Relaxed structures from a DFT study of gaseous BCl2Br; name: bromodichloroborane

They can include metastable forms and fragments. An ion may have rearranged or come apart. Learned potentials proposed many of the starting structures.

The cation of BCl2Br (1 B, 1 Br and 2 Cl atoms, charge +1, doublet), relaxed in ωB97X-D3(BJ):
4
pbc="F F F"
B 0.037 0.168 -0.105
Cl 0.361 -1.244 -1.045
Cl 0.139 1.805 -0.395
Br -0.537 -0.729 1.545

The anion of BCl2Br (1 B, 1 Br and 2 Cl atoms, charge -1, doublet), relaxed in ωB97X-D3(BJ):
4
pbc="F F F"
B 0.281 -0.205 -0.218
Cl 1.143 1.365 0.203
Cl 0.017 -1.286 1.247
Br -1.441 0.126 -1.232
